Relaxed structures: amorphous Ge31As25Sb13Te31

A learned potential made each cell by melting and quenching, and DFT then relaxed it at 0 K.

A cell of the glass, with its volume free (25 As, 31 Ge, 13 Sb and 31 Te atoms), relaxed in r2SCAN+rVV10:
100
Lattice="14.373 0 0 0 14.373 0 0 0 14.373" pbc="T T T"
Ge 7.5 0.705 0.069
As 9.421 2.239 0.241
Te 5.079 6.99 0.245
Ge 7.934 4.159 0.37
Ge 11.637 8.577 0.399
As 12.459 10.912 0.603
Te 6.736 11.499 0.764
Te 13.299 14.31 0.841
Te 2.421 10.365 0.933
As 3.644 1.488 1.011
As 2.707 3.832 1.1
As 9.313 8.207 1.07
Ge 2.681 7.796 1.173
Te 12.799 4.004 1.317
Ge 13.434 7.623 1.871
Ge 14.335 10.019 1.98
Sb 1.377 13.648 2.05
As 7.149 13.746 2.118
Ge 9.904 1.804 2.626
Ge 5.736 5.983 2.647
As 5.288 2.096 2.748
Ge 8.017 4.981 2.684
Ge 9.988 6.46 2.716
Te 9.728 13.56 2.678
As 9.562 9.934 2.914
As 12.333 2.129 3.089
As 4.037 4.236 3.218
Ge 7.178 10.515 3.214
Ge 12.362 5.74 3.291
As 5.772 8.362 3.479
Te 2.125 7.114 3.654
As 0.577 11.623 3.782
Te 1.315 1.416 3.888
Te 4.331 12.824 4.092
Te 8.252 2.993 4.395
Ge 3.862 1.009 4.489
As 9.633 8.094 4.52
Ge 3.747 8.888 4.854
Te 12.837 9.22 5.199
Sb 11.826 3.638 5.34
Ge 7.364 8.113 5.317
As 12.968 11.854 5.292
Ge 2.557 11.226 5.401
Ge 8.834 0.323 6.069
Te 11.642 0.649 6.111
Sb 6.843 10.561 6.312
Te 9.406 11.872 6.322
As 14.362 3.887 6.391
Te 4.322 2.258 6.709
Te 6.728 6.121 6.8
Ge 10.687 8.896 6.771
Sb 2.671 5.739 6.871
Sb 1.486 0.011 7.29
Sb 4.516 7.862 7.325
Te 11.019 6.293 7.376
Sb 0.849 7.974 7.439
Sb 5.864 14.149 7.482
Ge 13.578 5.855 7.759
Sb 14.149 12.087 7.775
Ge 0.146 2.176 8.196
Te 3.855 11.429 8.424
Te 8.376 1.317 8.487
Sb 11.813 13.525 8.763
Te 7.402 9.52 8.925
As 10.462 3.093 8.958
Ge 9.415 11.668 9.056
Te 11.52 9.907 9.295
Ge 6.471 12.019 9.28
Ge 12.403 1.666 9.409
Te 3.416 4.886 9.44
Ge 2.807 13.649 9.534
Ge 1.278 3.485 10.014
Sb 4.993 0.674 10.101
As 0.775 8.373 10.075
Te 13.733 5.272 10.318
As 9.333 6.473 10.261
Ge 2.542 10.071 10.372
Te 6.899 4.023 10.981
Ge 10.3 8.562 11.187
As 9.833 2.895 11.355
Ge 2.278 6.779 11.377
Te 4.291 8.644 11.636
Te 1.973 12.329 11.726
Te 11.984 12.461 11.745
Sb 5.67 12.714 11.729
As 7.327 6.519 11.815
Te 12.488 2.088 12.02
As 10.663 5.146 11.953
Te 8.259 9.784 12.242
Te 2.051 2.495 12.293
Te 8.334 13.725 12.292
As 12.259 7.979 12.48
Sb 13.664 10.289 12.632
Ge 13.935 14.205 12.571
Ge 5.91 3.606 13.387
As 3.701 4.731 13.371
As 5.267 1.279 13.528
As 8.993 6.01 13.562
Ge 9.336 11.659 13.899
Te 0.636 6.797 14.238

A cell of the glass, with its volume free (25 As, 31 Ge, 13 Sb and 31 Te atoms), relaxed in r2SCAN+rVV10:
100
Lattice="14.2418 0 0 0 14.2418 0 0 0 14.2418" pbc="T T T"
Ge 6.485 6.495 0.059
As 4.384 9.969 0.101
Ge 10.397 10.659 0.086
Te 0.656 2.325 0.513
Te 5.26 4.063 0.646
As 4.82 12.315 0.729
Te 7.977 9.837 0.845
As 0.697 11.78 0.889
As 7.147 2.23 1.031
Ge 14.055 4.955 1.035
As 10.214 7.484 1.699
Ge 8.195 6.085 1.885
Te 13.679 8.018 1.874
Sb 12.396 10.583 2.003
Te 4.439 8.473 2.267
As 9.309 3.911 2.545
As 8.85 13.407 2.589
Sb 13.088 13.747 2.799
Ge 5.867 1.304 2.938
As 3.886 12.358 2.994
Te 3.294 0.699 3.093
Ge 8.619 10.949 3.128
Ge 1.648 11.153 3.084
Te 2.237 4.178 3.247
Ge 4.72 5.253 3.165
Te 11.358 5.552 3.161
Te 13.272 2.247 3.455
Sb 1.982 8.555 3.761
Ge 10.668 9.875 3.982
Ge 10.748 13.826 4.163
As 7.342 14.192 4.326
Te 7.514 6.962 4.392
Te 5.712 3.238 4.748
Ge 8.139 4.346 4.726
Ge 5.749 12.374 4.708
As 7.062 10.355 4.932
Te 0.378 12.515 4.918
Sb 11.061 2.042 5.342
Ge 10.176 7.645 5.295
As 10.756 11.803 5.601
Ge 2.048 4.018 5.851
Te 13.569 9.047 5.919
Te 3.525 9.542 6.108
As 14.174 5.236 6.507
Te 2.275 1.518 6.69
Te 3.952 5.841 6.676
As 8.508 11.515 6.696
Te 4.958 13.523 6.87
Sb 9.328 4.442 7.162
Ge 12.241 6.918 7.173
As 9.692 9.341 7.253
Te 8.72 1.692 7.397
Sb 12.77 1.076 7.49
Ge 1.553 6.697 7.745
Ge 1.374 9.231 7.812
Sb 12.066 10.615 7.869
As 6.851 7.325 8.228
Ge 4.475 11.264 8.173
Ge 13.533 3.571 8.27
Ge 4.975 4.054 8.457
Te 0.648 12.528 8.748
As 7.348 5.004 8.933
Ge 3.025 2.399 9.01
As 9.088 7.936 9.185
Ge 6.456 1.098 9.258
Te 10.112 12.809 9.428
Te 12.898 8.207 9.508
As 6.725 11.058 9.507
Sb 10.798 1.416 9.617
Te 11.502 4.531 9.618
Ge 3.069 12.484 9.911
As 1.043 3.425 10.15
Ge 1.758 5.803 10.064
Ge 7.62 13.27 10.179
As 4.071 0.568 10.343
Ge 5.609 7.545 10.365
Te 3.5 9.053 10.502
As 8.623 9.781 10.74
Te 4.343 5.22 10.847
Te 7.491 2.555 11.284
Sb 13.612 12.28 11.277
Te 13.363 0.845 11.434
As 5.406 10.658 11.581
Sb 0.436 7.186 11.936
Ge 1.969 11.99 12.083
As 6.903 8.675 12.164
Te 11.214 9.064 12.402
Te 8.499 5.732 12.618
As 4.134 1.281 12.665
Ge 2.148 3.291 12.675
As 7.507 12.886 12.658
Sb 12.615 4.925 12.904
Ge 6.581 0.953 13.127
Te 10.067 13.11 13.329
Ge 10.723 6.726 13.631
Sb 1.775 9.81 13.665
Te 10.796 2.853 13.904
Te 2.091 5.807 13.895
Sb 2.66 13.653 14.039
Ge 12.595 0.92 14.076

A cell of the glass, with its volume free (25 As, 31 Ge, 13 Sb and 31 Te atoms), relaxed in r2SCAN+rVV10:
100
Lattice="14.2961 0 0 0 14.2961 0 0 0 14.2961" pbc="T T T"
Ge 5.102 6.4 0.09
Te 7.478 1.253 0.44
Ge 4.856 0.977 0.601
Ge 12.32 6.78 0.747
As 10.631 11.546 0.804
Te 3.274 4.555 0.862
As 7.315 5.655 0.882
Te 3.911 8.516 1.198
Ge 12.858 12.546 1.188
Te 4.292 12.682 1.156
Ge 1.785 6.824 1.34
Ge 13.153 2.937 1.353
As 11.273 4.53 1.361
Ge 12.56 0.557 2.027
Sb 8.623 7.797 2.095
Te 0.075 10.526 2.164
Ge 9.341 12.691 2.688
As 7.907 2.338 2.781
As 4.143 1.451 2.97
As 6.841 4.644 3.093
Sb 12.499 8.174 3.131
Ge 4.492 3.876 3.174
Sb 0.722 3.436 3.275
As 6.721 9.072 3.428
Ge 4.941 7.307 3.493
Te 0.836 0.608 3.582
Sb 6.371 12.629 3.613
Te 0.662 6.782 3.67
Te 10.177 10.372 3.899
Te 10.919 0.227 4.052
As 6.281 1.027 4.115
Ge 10.518 3.175 4.111
Te 10.002 6.38 4.248
Te 3.449 8.857 5.072
Te 12.966 3.803 5.16
Te 3.487 4.606 5.422
Te 13.565 12.285 5.441
Te 3.951 12.86 5.362
Ge 7.37 9.036 5.787
Ge 13.805 0.823 6.027
Te 7.122 3.653 6.319
Te 7.67 11.672 6.321
Sb 11.213 11.003 6.44
Ge 9.671 2.905 6.514
Ge 9.315 7.629 6.663
Te 12.822 8.668 6.709
Sb 3.993 1.745 7.021
Ge 5.229 8.725 6.966
Sb 0.692 10.487 7.139
Te 9.2 0.424 7.255
Ge 5.358 12.309 7.491
Ge 7.61 5.899 7.572
Te 1.742 14.292 7.737
Te 1.74 7.038 7.783
As 0.042 3.187 8.105
As 5.336 6.61 8.231
As 12.723 5.084 8.411
As 4.231 10.379 8.494
Ge 10.574 3.847 8.674
As 5.598 0.2 8.781
Sb 12.416 0.391 8.844
Ge 7.667 1.745 9.025
Ge 1.705 4.713 9.011
Te 3.948 3.395 9.328
Te 9.482 9.001 9.477
As 14.244 11.304 9.612
As 11.933 12.191 9.639
As 8.596 4.935 9.696
Sb 0.614 1.273 10.055
Sb 13.143 8.898 10.232
Ge 11.062 2.103 10.343
Ge 6.25 7.592 10.35
Ge 5.681 10.017 10.415
As 7.47 11.749 10.4
Sb 1.633 8.002 10.486
As 12.974 5.665 10.795
Ge 8.601 7.027 10.971
Te 2.814 12.403 11.102
Ge 4.786 14.1 11.122
As 8.963 1.211 11.197
As 1.081 5.47 11.276
Ge 9.08 10.503 11.824
Ge 12.261 3.584 11.907
Te 4.631 6.096 11.87
Ge 12.169 12.077 12.07
Sb 8.032 3.469 12.233
As 3.982 10.335 12.182
As 6.789 13.256 12.225
Te 3.978 1.91 12.496
As 12.395 9.699 12.713
Te 10.394 7.062 13.127
As 10.092 12.885 13.14
Te 0.031 2.895 13.337
Ge 10.401 4.39 13.325
Te 14.252 13.107 13.306
Ge 5.623 11.539 13.493
Sb 0.573 9.783 13.711
As 0.187 7.059 13.831
Te 7.348 9.593 13.821
Te 10.835 0.94 14.204

A cell of the glass, with its volume free (25 As, 31 Ge, 13 Sb and 31 Te atoms), relaxed in r2SCAN+rVV10:
100
Lattice="14.2675 0 0 0 14.2675 0 0 0 14.2675" pbc="T T T"
As 11.621 6.904 0.018
As 2.945 5.035 0.089
Ge 13.925 1.995 0.166
As 5.612 0.085 0.735
As 7.746 3.821 0.84
Ge 8.778 7.377 1.248
Te 1.153 8.11 1.241
As 2.088 12.953 1.289
As 3.539 1.155 1.61
Sb 10.316 4.205 1.574
Te 14.2 4.141 1.68
Te 9.476 9.924 1.715
Ge 0.031 0.026 1.768
Ge 6.777 1.885 1.925
Ge 5.312 10.324 2.06
Te 13.479 10.681 2.303
Te 6.2 7.418 2.495
Ge 5.791 12.733 2.628
As 12.358 13.048 2.82
Te 10.764 1.681 2.865
As 4.806 3.002 2.95
Sb 7.11 4.84 3.324
Ge 1.46 11.74 3.511
Te 8.275 12.688 3.492
Ge 8.317 0.988 3.612
Sb 12.988 6.947 3.617
Te 3.234 9.733 3.573
Te 1.357 0.87 4.022
Te 9.869 5.643 3.962
Te 2.662 5.476 4.205
Sb 11.555 9.33 4.414
Te 4.511 13.525 4.958
Ge 5.082 1.878 5.11
Sb 0.003 3.102 5.105
Sb 1.003 7.524 5.34
Sb 12.915 13.447 5.461
Te 6.974 10.069 5.614
Sb 11.637 1.826 5.736
Te 7.627 2.131 5.897
As 13.359 5.717 5.943
Te 6.262 5.994 6.395
Te 13.396 10.026 6.418
Te 10.346 12.438 6.384
Te 9.848 8.094 6.501
Ge 3.595 5.589 6.711
Ge 6.178 12.274 6.811
As 3.879 3.074 6.915
Ge 5.926 8.401 7.391
As 3.516 9.082 7.358
Te 1.828 12.643 7.43
Sb 1.391 2.151 7.522
Ge 11.713 6.551 7.527
Ge 11.121 10.298 7.864
Ge 7.877 13.932 7.949
Ge 4.097 11.414 8.039
Te 10.01 4.626 8.158
As 12.031 0.918 8.548
Sb 5.876 2.886 8.758
Te 0.77 4.514 8.939
Te 5.324 0.18 9.24
Te 7.581 8.441 9.45
Te 13.046 7.482 9.563
Te 2.414 8.771 9.725
Ge 11.03 2.852 9.766
Ge 0.693 12.927 9.801
Te 12.841 11.331 9.924
Te 8.74 12.177 10.049
As 13.961 0.908 10.124
Sb 7.213 5.722 10.072
Ge 11.148 13.373 10.059
Ge 3.627 10.991 10.443
As 4.119 3.435 10.691
Te 8.674 2.188 10.79
As 10.809 7.922 10.779
As 4.617 5.894 10.953
Ge 0.452 3.863 11.494
As 2.442 12.856 11.535
Ge 12.203 3.848 11.693
Te 5.668 10.388 11.896
Ge 7.974 14.072 11.865
Ge 12.349 0.194 11.955
Ge 5.394 14.189 12.07
Ge 10.764 5.888 12.179
As 8.308 5.547 12.523
As 1.477 5.871 12.516
As 1.325 1.783 12.583
As 5.398 2.459 12.567
Sb 12.011 9.187 12.84
As 7.921 7.917 13.17
As 5.134 5.498 13.319
As 1.885 9.343 13.273
Sb 9.341 10.537 13.255
As 11.663 2.098 13.384
Ge 1.326 11.775 13.519
Te 13.059 12.568 13.636
Ge 3.283 2.607 13.834
Te 9.358 13.413 13.97
Ge 5.611 7.752 14.11
Ge 4.245 9.917 14.078
Ge 14.007 6.233 14.262

A cell of the glass, with its volume free (25 As, 31 Ge, 13 Sb and 31 Te atoms), relaxed in r2SCAN+rVV10:
100
Lattice="14.357 0 0 0 14.357 0 0 0 14.357" pbc="T T T"
As 9.263 13.92 0.141
Sb 10.093 6.611 0.174
As 2.494 4.112 0.348
As 2.509 12.491 0.658
Sb 7.492 1.411 1.028
Te 13.046 2.226 1.031
As 4.55 9.587 1.265
As 5.396 14.155 1.317
Te 7.545 6.919 1.387
Sb 0.158 4.79 1.521
Ge 3.902 7.182 1.668
Ge 10.958 10.584 2.028
Te 12.46 12.696 2.132
Te 1.598 0.045 2.301
As 2.563 10.623 2.309
Te 12.186 8.284 2.455
As 7.325 10.939 2.457
Ge 9.971 13.586 2.46
Sb 4.149 1.71 2.69
Te 1.532 7.192 2.878
Te 5.182 5.133 3.091
Ge 5.932 12.831 3.275
Ge 8.391 8.375 3.498
Sb 8.818 1.373 3.645
As 9.356 11.523 3.654
Te 1.492 3.027 4.038
Te 11.987 4.863 4.026
As 3.805 11.655 4.178
Ge 2.819 5.316 4.279
Te 5.909 8.73 4.547
Ge 1.769 13.034 4.613
Te 12.617 0.575 4.87
Ge 12.922 8.447 4.956
As 7.108 14.145 5.037
Ge 13.423 3.011 5.147
Te 8.723 5.994 5.133
As 14.101 11.65 5.175
As 5.061 1.172 5.314
As 0.798 9.42 5.43
As 6.414 3.281 5.567
As 12.771 6.224 6.096
Te 10.894 9.545 6.255
Ge 6.715 7.173 6.441
As 2.093 0.173 6.506
Ge 3.445 10.462 6.67
Te 2.881 6.04 6.782
Ge 10.503 7.009 6.771
Ge 5.306 5.108 6.951
Ge 14.042 0.601 7.115
Te 6.006 11.251 7.242
Te 10.021 12.725 7.367
Ge 0.108 11.761 7.646
Te 9.992 3.044 7.748
Te 13.881 3.181 7.69
Ge 7.366 2.831 7.904
As 2.438 12.487 7.875
Sb 14.345 9.118 8.037
Ge 7.763 8.661 8.317
As 9.294 6.786 8.869
Ge 9.527 10.623 8.93
Te 2.582 9.291 9.132
Sb 12.94 13.506 9.061
Te 4.469 0.565 9.242
As 6.151 4.587 9.196
Ge 7.136 0.772 9.252
Ge 9.393 14.059 9.606
Ge 5.653 11.252 9.847
Ge 10.687 3.994 10.131
Sb 12.669 5.788 10.113
Sb 4.2 6.998 10.227
As 11.613 10.018 10.239
Te 2.231 4.247 10.322
As 6.227 8.84 10.285
Te 0.862 0.268 10.426
Ge 4.58 3.082 10.453
Ge 10.868 7.691 10.505
Te 8.105 11.938 10.815
As 1.824 12.256 10.943
Te 11.792 1.966 11.322
Sb 4.307 13.142 11.566
Sb 8.534 4.537 11.666
Te 7.39 1.388 11.859
Ge 2.253 7.937 12.066
As 9.086 7.173 12.151
Sb 1.117 3.047 12.67
Ge 11.698 10.688 12.668
Te 12.719 13.094 12.7
Te 5.581 5.994 12.794
Ge 6.844 8.513 12.773
Ge 5.286 2.787 12.857
Te 13.431 5.618 13.02
Te 3.855 9.901 13.082
Te 3.177 1.046 13.23
Ge 0.703 11.922 13.195
Ge 11.876 3.457 13.444
Te 13.989 9.493 13.396
Ge 3.108 6.327 13.883
As 9.584 3.977 14.081
As 9.86 9.986 14.235
Sb 7.77 11.71 14.261

A cell of the glass, with its volume free (25 As, 31 Ge, 13 Sb and 31 Te atoms), relaxed in r2SCAN+rVV10:
100
Lattice="14.2612 0 0 0 14.2612 0 0 0 14.2612" pbc="T T T"
As 9.162 2.203 0.108
Te 0.413 11.809 0.576
As 10.043 5.173 1.175
Ge 4.053 10.406 1.252
Te 8.414 11.487 1.281
As 11.205 2.951 1.364
Te 13.988 4.684 1.423
As 12.394 8.526 1.427
Sb 7.73 8.656 1.444
As 8.181 0.518 1.522
Ge 0.272 7.242 1.515
Te 4.771 13.009 1.671
As 11.562 13.798 1.664
Sb 6.15 2.313 2.074
Sb 7.351 5.156 2.061
Ge 4.102 6.322 2.088
Te 3.317 3.693 2.182
Te 0.817 1.212 2.256
Ge 1.539 10.247 2.573
Ge 10.9 11.505 2.642
As 13.766 13.198 2.632
Ge 11.142 6.826 2.741
Te 5.584 9.179 3.157
Te 1.96 7.269 3.524
Ge 9.094 1.018 3.744
As 10.493 3.02 3.715
Ge 2.952 0.65 3.935
Te 9.18 8.126 3.901
Te 13.363 10.165 4.167
Sb 0.084 4.245 4.295
Te 2.798 12.113 4.364
Ge 7.5 4.701 4.772
Sb 7.554 11.539 4.827
Te 10.131 12.975 4.87
Sb 12.572 1.973 4.98
Te 12.328 6.13 4.993
Te 7.071 2.072 5.179
Te 5.023 5.53 5.169
Ge 0.801 11.129 5.821
Te 1.814 1.6 6.201
As 8.998 5.799 6.481
As 1.826 9.188 6.846
As 8.343 9.819 6.78
Te 6.444 13.263 6.808
As 6.195 8.58 6.868
Ge 12.216 3.728 7.22
Te 13.761 12.988 7.243
Ge 4.273 1.83 7.342
Ge 4.312 4.35 7.432
Te 11.602 9.18 7.373
As 9.712 3.704 7.538
Te 1.841 5.342 7.451
Sb 9.317 0.662 7.938
Sb 14.036 7.893 8.01
Ge 7.276 6.681 8.053
As 3.24 12.729 8.172
Ge 7.784 11.582 8.398
Ge 11.902 11.454 8.605
Ge 2.919 10.385 8.674
Ge 5.124 9.355 8.946
Te 12.056 1.462 8.965
As 5.718 5.234 9.306
Ge 1.17 13.394 9.296
As 9.756 12.642 9.439
Ge 0.987 1.608 9.819
Te 7.513 1.848 9.819
Ge 1.056 4.269 9.78
Te 12.743 5.331 9.853
As 4.975 13.134 9.9
Te 3.626 2.03 9.979
Ge 9.271 3.814 10.009
Te 8.73 7.867 9.962
Sb 4.067 7.178 10.067
As 6.325 11.034 10.282
Ge 14.242 8.934 10.476
As 12.72 10.834 10.855
As 2.092 10.063 10.969
Ge 11.051 2.546 11.174
As 0.6 12.031 11.313
Ge 8.793 5.809 11.526
Sb 8.18 13.346 11.76
Te 3.727 12.979 12.235
Te 0.047 1.224 12.359
Sb 12.785 4.178 12.448
As 14.064 7.301 12.354
Te 2.381 4.673 12.565
Ge 4.972 7.53 12.552
As 10.186 0.705 12.665
Te 6.621 5.529 13.002
Sb 9.661 11.124 13.027
Ge 10.758 5.894 13.124
As 11.881 8.168 13.278
Te 5.732 2.102 13.392
Te 5.764 9.879 13.408
Sb 11.943 12.966 13.432
Ge 5.926 13.665 13.586
As 1.386 8.4 13.928
Ge 3.14 2.621 14.029
Ge 3.171 6.712 14.02
Ge 1.96 0.302 14.066
